Relaxed crystal structures

CaPb2Sb2 (R-3m), relaxed in r2SCAN+rVV10:
{"group": "R-3m", "cell": {"a": 4.498, "c": 28.019}, "sites": [["Ca", "3a", 0, 0, 0], ["Pb", "6c", 0, 0, 0.2106], ["Sb", "6c", 0, 0, 0.4009]]}

In2AlSb3 (Imm2), relaxed in r2SCAN+rVV10:
{"group": "Imm2", "cell": {"a": 4.521, "b": 13.554, "c": 6.396}, "sites": [["Al", "2a", 0, 0, 0], ["In", "4d", 0, 0.3352, 0.0009], ["Sb", "2b", 0, 0.5, 0.2714], ["Sb", "4d", 0, 0.1603, 0.24]]}
